Relaxed structures: amorphous Si44H39N17 at 1.639 g/cm³

A learned potential made each cell by melting and quenching, and DFT then relaxed it at 0 K.

A cell of the glass, at a fixed density (H53N23Si60), relaxed in r2SCAN+rVV10:
136
Lattice="12.7809 0 0 0 12.7809 0 0 0 12.7809" pbc="T T T"
H 1.598 8.037 0.124
H 2.327 3.933 0.255
Si 0.269 11.039 0.256
N 5.245 2.315 0.373
Si 12.65 1.227 0.488
N 4.12 8.655 0.521
H 10.237 3.68 0.668
H 1.072 2.038 0.816
H 5.454 11.749 0.817
Si 8.591 12.317 0.824
H 3.935 5.566 0.948
Si 12.367 5.938 0.913
H 4.193 7.722 0.906
H 3.291 9.108 0.88
N 7.508 0.904 0.959
H 11.478 1.942 1.071
H 7.836 11.043 1.099
N 12.682 12.442 1.271
H 10.274 8.416 1.467
H 8.842 3.522 1.583
Si 5.091 3.056 1.927
H 3.272 0.971 1.989
H 5.694 4.407 1.95
Si 11.536 7.86 2.035
Si 0.425 9.586 2.158
H 3.684 3.188 2.364
N 8.298 3.259 2.395
H 1.715 8.879 2.415
Si 7.537 1.719 2.454
H 2.157 5.113 2.474
Si 0.738 4.713 2.704
N 5.936 2.01 3.038
H 2.697 11.637 2.985
Si 9.558 12.404 2.967
Si 12.644 12.431 3.001
Si 2.775 0.323 3.216
N 1.092 0.805 3.526
N 0.142 10.744 3.493
H 9.295 11.033 3.493
N 8.374 0.73 3.583
N 11.104 0.086 3.68
H 9.805 4.835 3.813
Si 0.908 2.531 3.892
Si 8.475 4.143 3.853
H 7.454 5.2 4.069
Si 11.229 7.158 4.249
H 2.271 2.916 4.365
N 3.925 0.574 4.504
Si 5.288 1.654 4.584
Si 0.042 5.571 4.824
H 12.094 8.575 4.79
Si 12.561 10.11 5.082
Si 8.184 1.282 5.187
H 4.814 2.922 5.194
N 8.254 3.036 5.184
H 10.863 3.067 5.194
H 4.262 10.871 5.286
Si 10.954 12.595 5.407
H 8.287 7.174 5.542
Si 12.278 3.329 5.573
N 6.525 0.991 5.678
N 11.098 10.853 5.684
H 7.533 3.41 5.8
H 8.448 10.681 5.815
Si 3.74 12.176 5.766
Si 9.656 7.671 5.863
N 9.474 0.483 6.034
H 2.276 12.019 6.008
H 12.128 0.418 6.075
H 2.945 4.31 6.171
Si 9.672 9.977 6.283
Si 1.16 6.866 6.475
Si 1.383 9.256 6.724
H 4.347 6.163 6.815
H 4.673 8.796 6.805
H 9.505 0.593 7.049
Si 3.011 5.539 7.012
N 4.507 12.658 7.241
Si 5.952 0.825 7.307
H 9.053 3.62 7.369
Si 3.622 9.459 7.64
Si 12.467 2.557 7.787
H 5.643 2.146 7.913
H 7.74 12.2 7.891
Si 10.319 7.154 8.102
H 6.502 9.195 8.15
N 7.118 0.088 8.34
N 9.285 3.76 8.354
Si 12.562 6.512 8.353
H 7.573 5.727 8.487
Si 9.797 9.451 8.569
Si 4.016 11.618 8.564
Si 0.643 9.854 8.895
Si 10.443 2.637 9.034
Si 8.948 5.376 8.966
Si 1.115 1.224 9.146
Si 0.285 4.372 9.086
Si 2.446 5.145 9.22
N 6.551 9.066 9.154
H 4.445 7.091 9.348
Si 11.44 10.882 9.35
Si 1.827 11.8 9.339
H 2.356 2.028 9.38
H 6.242 8.126 9.374
Si 3.519 8.229 9.694
Si 10.523 0.355 9.916
Si 1.416 7.224 9.918
N 5.066 11.81 9.946
Si 7.966 9.623 9.974
Si 6.702 12.428 9.965
H 5.42 5.13 10.387
H 7.1 1.89 10.633
N 7.851 11.261 10.552
H 4.309 3.01 10.655
Si 4.107 4.485 10.656
Si 11.713 3.544 10.78
N 6.688 1.036 10.992
Si 12.41 1.314 10.96
H 8.197 8.729 11.132
Si 8.793 5.354 11.331
Si 4.51 11.284 11.531
Si 9.277 11.876 11.45
H 7.914 4.182 11.648
H 5.951 8.247 11.625
Si 11.186 10.422 11.62
Si 4.664 8.993 11.701
Si 2.158 11.767 11.667
H 8.078 6.578 11.782
H 10.932 8.956 11.814
H 2.306 0.397 12.171
Si 1.288 6.742 12.23
H 4.585 2.64 12.453
Si 10.731 4.726 12.515
Si 6.181 0.967 12.636
Si 3.03 5.183 12.611
N 5.409 12.202 12.688

A cell of the glass, at a fixed density (H54N24Si61), relaxed in r2SCAN+rVV10:
139
Lattice="12.8694 0 0 0 12.8694 0 0 0 12.8694" pbc="T T T"
Si 3.824 2.481 0.023
N 6.324 9.529 0.019
H 7.507 2.577 0.206
H 10.146 8.775 0.228
Si 8.895 11.514 0.238
N 10.558 11.984 0.365
H 11.585 8.045 0.468
Si 7.979 1.365 0.925
Si 1.775 1.814 0.876
N 10.772 8.421 0.949
H 4.49 7.9 0.974
Si 10.291 3.227 1.139
N 9.652 1.607 1.337
H 7.992 5.38 1.388
H 0.997 2.948 1.456
H 11.101 9.243 1.452
Si 10.677 0.265 1.649
H 11.695 3.22 1.629
Si 6.647 10.046 1.676
N 8.18 10.886 1.735
H 12.062 0.746 1.808
Si 4.62 3.705 1.833
H 4.043 5.088 1.798
Si 4.51 12.336 1.756
H 6.093 3.86 1.946
H 7.2 1.208 2.174
Si 9.026 4.855 2.33
H 10.127 6.969 2.332
N 5.204 10.828 2.385
H 6.76 8.834 2.527
Si 2.635 0.592 2.706
H 4.128 8.513 2.867
N 9.847 6.215 2.964
H 1.324 9.28 3.095
N 10.277 12.21 3.061
Si 8.863 11.21 3.333
H 8.328 4.114 3.419
H 4.394 6.885 3.629
Si 4.331 9.798 3.593
Si 3.732 2.485 3.654
H 10.515 6.097 3.713
H 0.868 3.767 3.873
H 6.376 0.324 3.989
H 9.317 9.948 3.969
H 4.107 5.293 4.057
Si 1.988 10.192 4.081
Si 1.012 12.326 4.067
Si 11.505 12.599 4.253
N 4.434 6.197 4.367
H 4.793 2.118 4.635
Si 2.036 3.61 4.784
Si 7.311 12.391 4.844
Si 10.764 1.879 5
H 7.286 5.88 5.179
H 8.275 7.902 5.218
H 2.33 4.97 5.323
H 6.878 3.504 5.587
Si 5.244 8.979 5.735
Si 8.856 0.889 5.928
H 2.048 7.812 5.855
Si 4.499 6.651 6.005
H 11.659 8.79 6.139
Si 6.928 4.861 6.177
Si 1.799 9.235 6.225
Si 1.277 0.066 6.31
Si 7.548 8.641 6.274
Si 10.643 12.347 6.324
Si 1.268 2.343 6.555
H 8.274 9.903 6.583
Si 11.9 2.895 6.8
N 5.325 5.297 6.797
H 3.252 6.628 6.823
H 11.692 4.378 6.856
Si 3.507 12.506 6.906
Si 5.913 12.577 6.975
Si 3.737 10.207 7.158
Si 12.583 9.042 7.29
N 8.077 4.837 7.482
H 2.449 4.635 7.662
N 7.446 7.636 7.732
Si 7.506 1.297 7.774
H 5.173 2.953 7.89
H 12.772 7.695 7.927
Si 12.29 12.502 7.919
Si 4.809 4.357 8.129
H 10.761 6.033 8.13
Si 8.393 6.319 8.32
N 10.026 6.713 8.252
H 6.34 9.766 8.297
N 3.004 4.253 8.436
Si 8.121 3.376 8.5
H 10.378 7.624 8.52
Si 2.324 2.424 8.672
Si 11.716 1.8 8.829
Si 11.557 10.459 8.834
Si 6.453 8.424 8.876
N 4.122 10.273 8.912
Si 3.418 0.312 9.176
Si 5.26 11.603 9.215
H 2.754 4.799 9.265
N 4.908 7.673 9.285
H 2.361 8.418 9.416
N 5.3 4.837 9.706
Si 8.441 0.505 9.759
Si 3.723 8.868 9.775
Si 9.743 2.44 9.913
N 7.743 6.025 9.951
Si 0.567 2.518 10.239
Si 6.96 4.448 10.17
Si 4.76 6.327 10.326
N 7.213 8.65 10.41
N 6.276 11.354 10.62
H 0.463 3.946 10.666
Si 0.082 10.607 10.691
Si 1.91 12.151 10.742
H 10.839 12.756 10.745
H 3.357 6.211 10.785
H 9.343 10.492 11.059
Si 7.496 7.158 11.178
Si 6.818 0.103 11.339
H 11.386 4.763 11.396
Si 7.106 10.051 11.383
N 3.872 8.941 11.495
H 0.483 9.389 11.475
H 3.757 3.239 11.602
H 6.895 4.17 11.628
Si 10.228 3.886 11.736
H 2.88 11.514 11.678
H 9.089 4.836 11.751
N 5.749 6.833 11.805
Si 0.654 0.882 11.94
H 3.2 9.574 11.932
N 8.713 10.378 11.857
Si 11.662 12.226 11.876
H 8.349 7.166 12.372
H 5.74 6.102 12.526
Si 4.833 0.424 12.622
Si 5.063 8.399 12.588
N 7.873 12.85 12.758

A cell of the glass, at a fixed density (H53N23Si60), relaxed in r2SCAN+rVV10:
136
Lattice="12.7809 0 0 0 12.7809 0 0 0 12.7809" pbc="T T T"
Si 3.105 6.401 0.096
Si 8.199 8.056 0.082
H 5.428 10.001 0.13
Si 6.909 0.56 0.561
H 1.743 6.748 0.553
H 1.441 2.648 0.707
H 6.872 7.828 0.738
Si 4.465 9.03 0.702
Si 11.85 12.165 0.696
Si 8.709 2.165 0.829
H 3.26 10.026 0.949
H 8.13 3.521 1.098
Si 9.732 11.286 1.203
H 4.821 5.341 1.417
N 3.86 5.655 1.428
Si 9.988 8.947 1.478
Si 1.778 10.281 1.732
H 4.784 8.481 2.028
H 2.172 11.69 2.046
H 3.539 5.846 2.367
H 4.395 10.748 2.592
Si 12.161 0.588 2.665
H 0.546 1.515 2.725
Si 6.663 0.087 2.847
Si 9.981 1.539 2.752
H 12.777 5.536 2.992
H 1.638 7.632 2.984
H 10.157 5.053 3.2
Si 8.891 12.308 3.182
H 6.763 4.949 3.372
H 6.425 1.395 3.534
Si 2.071 8.927 3.65
Si 5.184 11.288 3.717
H 9.79 2.592 3.793
Si 10.547 8.844 3.847
N 12.479 5.978 3.854
H 0.165 6.877 3.926
H 7.447 7.526 4.117
H 3.801 3.508 4.234
Si 10.834 5.793 4.291
H 5.915 10.158 4.352
H 12.298 3.055 4.55
Si 12.721 9.571 4.476
Si 12.166 11.869 4.479
N 10.048 7.316 4.598
H 4.246 11.892 4.701
Si 6.639 4.963 4.846
H 5.348 6.918 4.764
Si 9.924 11.015 4.803
H 2.698 5.778 5.036
N 5.305 6.013 5.236
Si 8.431 7.174 5.187
Si 4.494 3.081 5.468
N 6.175 3.404 5.45
N 8.135 5.481 5.542
H 10.028 0.929 5.606
N 10.81 4.816 5.755
H 4.193 1.681 5.862
Si 12.108 3.658 5.889
H 1.008 5.214 5.861
Si 3.799 5.827 6.024
H 8.182 8.058 6.343
N 0.841 4.358 6.385
Si 9.289 4.615 6.539
Si 0.544 12.24 6.521
N 8.813 2.945 6.677
Si 7.107 2.774 6.808
N 3.776 4.157 6.822
H 6.712 1.364 6.923
Si 10.051 1.692 6.885
Si 12.286 10.145 6.921
H 3.494 6.853 7.038
N 11.63 2.465 7.05
Si 10.007 10.86 7.14
Si 2.654 0.618 7.315
Si 2.015 3.811 7.503
H 6.074 11.587 7.495
N 1.697 2.104 7.606
H 10.306 7.511 7.61
H 12.371 6.093 7.702
H 9.131 9.773 7.659
Si 0.051 1.389 7.771
H 6.336 6.898 7.861
N 6.6 3.938 8.04
N 9.223 5.206 8.165
Si 4.922 4.077 8.367
H 7.332 8.901 8.392
Si 10.037 12.764 8.565
N 12.014 5.99 8.651
Si 10.34 6.459 8.653
N 1.893 4.804 8.935
H 4.297 2.889 8.983
H 4.267 11.455 9.038
Si 5.75 11.599 8.963
Si 7.87 4.592 9.095
N 4.612 5.525 9.174
H 2.142 7.841 9.199
Si 12.105 9.654 9.209
Si 5.932 6.679 9.268
H 12.475 3.504 9.483
Si 12.18 0.133 9.64
Si 0.212 4.892 9.559
Si 6.616 9.466 9.572
Si 6.437 0.94 9.72
Si 3.037 5.729 9.878
N 2.691 7.41 9.935
N 5.434 8.183 9.945
H 8.298 3.489 9.957
H 2.996 0.465 10.135
N 7.26 5.904 10.076
N 9.837 7.099 10.175
Si 0.79 11.006 10.275
Si 8.656 0.547 10.378
Si 10.416 8.707 10.621
H 3.54 9.838 10.636
Si 3.885 8.405 10.691
H 10.227 3.464 11.011
H 0.265 5.336 10.966
H 1.479 3.125 11.155
Si 8.561 6.403 11.166
Si 8.26 9.732 11.227
N 3.145 5.326 11.537
Si 3.18 0.659 11.609
Si 9.933 2.129 11.598
H 9.051 5.116 11.711
Si 11.977 1.014 11.804
Si 5.403 1.443 11.769
H 3.415 4.379 11.781
H 5.379 2.939 11.933
Si 1.317 2.024 12.14
Si 8.34 11.841 12.185
H 3.107 12.088 12.234
N 3.907 7.888 12.362
Si 11.661 8.6 12.649
Si 0.368 10.408 12.614
H 12.296 7.25 12.713

A cell of the glass, at a fixed density (H53N23Si60), relaxed in r2SCAN+rVV10:
136
Lattice="12.7809 0 0 0 12.7809 0 0 0 12.7809" pbc="T T T"
Si 8.8 3.855 0.002
H 2.244 0.836 0.246
Si 1.142 1.823 0.322
N 12.472 0.699 0.58
Si 8.971 0.944 0.563
N 3.972 4.048 0.629
H 0.153 12.564 0.687
H 7.385 12.009 0.864
Si 2.352 4.382 1.132
N 8.027 12.59 1.382
H 6.404 3.665 1.497
H 5.637 5.938 1.516
H 2.371 10.831 1.458
N 1.354 2.992 1.561
N 10.086 1.707 1.721
Si 5.223 4.527 1.766
H 4.75 12.409 1.789
Si 11.517 0.822 2.131
Si 9.742 3.434 2.117
H 1.084 10.173 2.248
H 11.093 4.051 2.291
H 5.434 10.196 2.312
N 1.829 10.858 2.317
H 7.732 12.723 2.338
H 2.504 5.054 2.434
H 11.179 12.191 2.37
H 6.505 8.014 2.946
Si 4.887 11.441 2.928
H 1.397 6.713 3.122
N 12.682 1.358 3.239
H 11.489 8.408 3.242
H 6.835 1.729 3.26
Si 1.218 2.537 3.254
H 9.445 11.509 3.292
Si 2.786 10.847 3.802
Si 4.77 4.187 4.042
Si 3.737 2.01 4.15
H 0.253 10.042 4.106
N 5.996 12.097 4.076
Si 5.896 1.07 4.233
Si 8.698 4.232 4.208
Si 5.933 7.745 4.3
H 9.773 5.253 4.467
Si 1.95 6.905 4.492
Si 12.028 9.017 4.493
Si 3.576 8.64 4.61
Si 9.268 11.624 4.76
Si 6.638 5.355 4.921
Si 12.63 0.903 4.974
Si 3.296 5.288 5.422
Si 7.033 11.49 5.382
Si 0.407 3.175 5.469
Si 1.675 12.281 5.543
Si 10.403 0.651 5.721
Si 10.402 9.933 5.801
Si 9.246 2.672 5.934
Si 0.276 7.549 5.946
H 9.507 8.76 5.991
Si 6.516 9.197 6.088
Si 3.105 1.297 6.31
Si 6.738 0.888 6.458
Si 2.34 3.548 6.729
Si 11.241 3.868 6.653
Si 4.026 8.861 6.919
N 7.967 2.022 7.056
Si 6.53 5.929 7.269
Si 11.691 6.124 7.278
Si 4.203 6.474 7.309
Si 1.617 8.845 7.389
Si 0.865 11.035 7.378
Si 7.748 7.924 7.627
Si 4.783 0.374 7.688
Si 11.336 10.739 7.786
Si 10.629 0.166 8.081
Si 4.47 10.829 8.278
H 5.061 3.335 8.41
Si 9.974 7.324 8.415
N 12.072 1.074 8.543
Si 2.593 5.094 8.497
Si 12.088 2.824 8.583
N 7.026 4.913 8.588
Si 8.416 2.056 8.751
H 0.718 3.192 8.845
H 9.391 3.164 8.797
N 1.43 11.832 8.849
H 4.667 1.005 9.038
H 7.938 5.132 8.98
H 7.214 8.331 8.98
H 5.72 10.5 9.048
Si 0.494 5.984 9.059
N 9.272 0.569 9.183
Si 6.082 3.751 9.41
Si 11.323 9.021 9.387
H 8.487 10.481 9.418
Si 0.487 0.297 9.526
H 9.641 6.374 9.541
Si 0.737 8.235 9.457
H 11.326 3.349 9.746
N 7.125 2.433 9.839
H 3.038 4.522 9.792
Si 2.755 11.219 9.828
H 1.387 1.352 10.032
H 12.727 5.226 10.221
N 8.946 10.804 10.26
H 5.338 7.879 10.554
Si 8.888 12.45 10.654
H 10.964 9.367 10.79
H 3.101 12.313 10.794
H 6.582 12.271 10.81
N 12.386 12.365 10.837
N 5.351 4.279 10.879
H 5.305 5.305 10.997
H 8.909 10.102 10.984
H 12.399 11.361 10.977
H 6.689 7.187 11.144
Si 2.027 9.334 11.054
N 7.313 0.061 11.225
N 5.678 7.21 11.24
H 11.553 1.984 11.336
H 3.061 2.914 11.339
Si 6.937 1.725 11.412
H 3.175 8.527 11.564
Si 11.465 0.599 11.818
H 0.875 2.497 11.833
H 9.889 4.183 11.808
Si 4.382 3.296 11.897
N 5.342 1.879 12.003
H 2.027 5.81 12.02
N 9.87 0.09 12.075
H 5.471 7.585 12.162
H 1.222 9.715 12.261
H 4.989 1.078 12.516
N 8.17 2.254 12.52
H 7.773 4.914 12.645
H 0.545 5.331 12.636
N 1.547 5.223 12.685

A cell of the glass, at a fixed density (H53N23Si59), relaxed in r2SCAN+rVV10:
135
Lattice="12.7225 0 0 0 12.7225 0 0 0 12.7225" pbc="T T T"
Si 12.374 4.592 -0.001
N 10.984 10.196 0.055
N 1.025 5.638 0.284
H 1.108 10.887 0.36
H 7.602 2.575 0.464
H 6.689 5.537 0.723
Si 5.171 8.079 0.683
N 1.547 8.421 0.653
N 2.555 2.234 0.759
Si 7.227 6.921 0.887
N 11.76 7.523 0.88
Si 2.642 0.513 0.962
N 5.087 3.535 1.045
H 12.118 12.352 0.966
H 11.764 4.226 1.298
Si 0.67 7.042 1.263
H 4.257 7.071 1.34
H 5.087 4.466 1.44
Si 11.196 9.107 1.395
H 2.076 2.74 1.499
H 1.386 0.137 1.636
H 5.754 0.093 1.697
H 5.446 2.873 1.725
Si 2.036 9.518 1.937
N 9.653 8.909 2.106
Si 4.346 9.88 2.051
H 7.826 6.943 2.243
H 1.341 10.802 2.202
Si 4.447 12.317 2.234
H 12.209 9.678 2.309
H 9.149 9.731 2.417
H 9.511 8.148 2.757
N 1.02 6.71 2.912
H 8.375 3.219 2.963
H 1.338 4.09 3.199
H 11.888 4.982 3.722
H 5.613 5.775 3.69
Si 1.795 8.062 3.716
Si 0.624 5.259 3.802
Si 4.078 8.493 3.997
H 4.547 3.62 4.106
Si 7.769 3.11 4.332
Si 4.43 0.517 4.453
H 1.216 0.889 4.639
H 11.465 2.14 4.722
Si 5.509 2.633 4.684
H 8.347 12.676 4.686
Si 5.251 6.648 4.847
H 6.442 10.901 4.872
H 1.018 8.351 4.953
H 0.445 10.808 5.423
Si 2.39 1.131 5.534
Si 8.541 1.201 5.489
Si 5.343 11.487 5.696
H 8.355 9.595 5.781
Si 3.678 9.87 5.828
Si 10.837 1.47 5.896
H 11.522 0.165 6.105
Si 1.24 5.314 6.081
Si 8.158 4.538 6.214
Si 3.553 5.908 6.296
Si 2.334 3.31 6.393
Si 7.085 6.67 6.35
Si 1.518 10.642 6.443
Si 6.208 3.25 6.888
Si 8.07 8.751 6.982
H 11.094 2.326 7.086
Si 3.56 8.049 7.373
Si 7.25 1.207 7.504
H 9.415 8.325 7.486
Si 2.039 12.636 7.556
Si 12.386 5.705 7.837
Si 6.019 11.895 7.86
Si 4.647 4.728 7.981
Si 1.517 8.914 7.997
H 8.951 11.664 8.066
Si 6.183 6.397 8.528
H 8.255 1.508 8.567
Si 3.062 3.163 8.589
N 0.828 0.496 8.671
H 12.72 4.496 8.664
H 12.474 10.957 8.745
H 10.762 1.093 8.824
H 3.825 1.907 8.808
H 11.345 8.381 8.839
Si 7.007 9.919 8.797
Si 3.92 12.15 8.928
H 0.947 1.445 9.015
H 8.053 3.782 9.14
Si 5.149 8.505 9.134
Si 12.623 7.695 9.179
N 10.828 0.23 9.353
Si 9.459 11.902 9.447
H 10.465 4.262 9.513
H 10.596 9.854 9.475
Si 2.998 9.986 9.459
Si 12.38 12.243 9.482
H 2.091 3.297 9.702
Si 7.406 4.873 9.898
H 6.554 1.59 10.031
N 10.104 10.458 10.131
H 8.389 12.424 10.327
H 1.275 5.068 10.53
H 7.466 7.835 10.727
N 6.124 4.086 10.822
Si 10.096 4.608 10.904
Si 4.785 5.111 10.891
N 8.647 5.551 10.869
N 0.059 7.862 10.959
N 2.226 9.91 11.035
Si 4.155 0.246 11.173
Si 6.211 2.376 11.23
N 2.729 7.142 11.23
Si 4.465 7.449 11.183
N 0.046 11.925 11.15
N 9.941 7.967 11.517
N 4.582 1.884 11.635
Si 2.097 5.569 11.646
Si 8.442 7.11 11.593
Si 1.594 8.399 11.638
Si 9.786 9.691 11.622
H 5.325 12.132 11.59
H 9.948 3.336 11.661
N 11.296 5.517 11.728
N 3.473 4.507 11.823
Si 1.551 11.35 11.769
Si 11.442 7.227 11.921
H 0.082 3.363 12.014
H 10.403 12.621 12.041
H 8.195 1.416 12.113
H 8.415 10.025 12.073
N 2.736 12.553 12.071
N 7.452 2.062 12.332
Si 11.57 11.797 12.434
Si 3.844 3.033 12.703

A cell of the glass, at a fixed density (H53N23Si60), relaxed in r2SCAN+rVV10:
136
Lattice="12.7809 0 0 0 12.7809 0 0 0 12.7809" pbc="T T T"
H 9.84 4.288 0.111
H 11.156 7.512 0.273
N 5.084 8.711 0.279
N 4.939 11.173 0.27
H 2.252 5.755 0.43
Si 10.656 1.602 0.543
H 4.816 5.399 0.628
Si 6.261 10.138 0.617
Si 4.256 12.767 0.577
N 2.358 10.196 0.723
Si 11.875 11.682 0.822
Si 9.025 10.999 0.853
Si 2.026 11.941 0.893
N 0.794 7.833 0.988
H 4.955 8.203 1.156
Si 8.536 6.824 1.317
N 8.292 12.557 1.26
Si 0.98 2.877 1.442
Si 12.046 7.15 1.395
H 12.134 5.672 1.551
Si 1.115 9.386 1.648
N 11.218 0.266 1.667
H 1.624 1.546 1.693
Si 6.566 3.244 1.845
H 9.934 6.65 1.786
N 12.361 10.308 1.787
Si 4.759 4.737 1.967
N 9.502 9.89 2.142
N 6.721 9.785 2.209
Si 9.997 3.024 2.315
H 1.697 12.12 2.339
Si 8.299 4.679 2.414
N 6.555 1.632 2.605
Si 2.585 4.172 2.614
Si 5.016 0.789 2.658
Si 8.14 8.863 2.662
Si 7.994 0.646 2.777
Si 11.112 9.602 2.776
N 11.538 7.898 2.895
H 5.175 5.789 2.953
H 1.599 9.251 3.042
H 6.109 10.028 2.981
N 9.381 1.598 3.207
H 4.003 1.691 3.245
Si 12.207 3.027 3.211
Si 10.819 0.613 3.348
H 2.797 3.111 3.643
H 5.106 12.396 3.58
H 0.812 6.661 3.806
H 8.254 5.052 3.87
N 12.101 1.512 4.071
H 12.623 4.113 4.137
N 7.758 12.323 4.08
H 11.112 5.646 4.2
Si 2.012 5.855 4.171
H 3.14 6.825 4.21
H 11.214 9.884 4.213
H 6.796 12.132 4.336
Si 11.174 7.105 4.357
N 10.428 12.095 4.373
H 2.569 0.879 4.74
H 11.233 11.697 4.843
H 6.294 9.621 4.906
Si 7.681 9.043 5.01
H 10.037 7.72 5.056
Si 8.946 11.874 5.228
Si 0.26 0.973 5.434
N 1.919 1.324 5.369
H 7.589 6.712 5.547
H 0.113 12.273 5.469
H 12.195 7.22 5.698
N 8.677 10.25 5.737
H 2.354 2.032 5.94
N 7.733 7.624 5.959
H 1.994 7.858 6.056
H 0.85 3.743 6.15
H 5.836 4.643 6.29
Si 1.56 5.038 6.364
H 3.296 9.871 6.466
H 8.957 12.683 6.475
H 9.087 9.981 6.627
H 12.533 1.561 6.697
H 6.043 1.111 6.78
H 11.209 5.408 6.833
H 7.413 7.634 6.921
Si 12.408 6.253 7.126
Si 2.472 8.805 7.097
Si 5.458 4.218 7.678
Si 6.267 1.999 7.965
Si 3.128 4.516 8.111
H 2.734 12.041 8.166
H 9.697 1.998 8.34
H 8.111 5.58 8.29
H 6.497 9.41 8.324
H 2.629 3.13 8.418
H 11.611 12.226 8.544
Si 0.991 9.133 8.847
Si 8.377 1.827 9.019
H 9.393 8.538 9.145
Si 6.926 5.315 9.191
Si 12.229 7.444 9.207
Si 3.012 7.946 9.219
H 11.877 3.693 9.368
H 4.801 12.33 9.41
N 0.832 10.728 9.545
Si 2.388 11.56 9.531
Si 6.355 9.206 9.803
Si 12.133 11.669 9.829
Si 5.579 0.745 9.851
Si 3.062 5.748 10.091
Si 3.984 9.826 10.201
Si 10.263 8.222 10.335
H 2.633 0.993 10.39
Si 7.778 0.084 10.481
N 2.075 0.161 10.549
Si 7.935 3.627 10.516
Si 0.742 6 10.56
Si 11.964 4.239 10.763
Si 6.497 6.995 10.762
Si 8.014 10.575 10.827
Si 10.419 10.487 11.004
Si 0.512 0.341 11.304
Si 9.751 4.761 11.473
Si 8.725 6.893 11.653
Si 4.852 1.681 11.833
H 3.745 2.692 11.809
H 2.75 7.84 12.107
Si 12.573 2.439 12.161
H 5.339 7.967 12.337
Si 6.91 2.657 12.415
Si 1.647 6.935 12.538
Si 3.782 9.914 12.547
Si 8.466 0.886 12.619
N 7.768 10.291 12.591
N 10.487 11.139 12.651
N 0.54 12.174 12.777
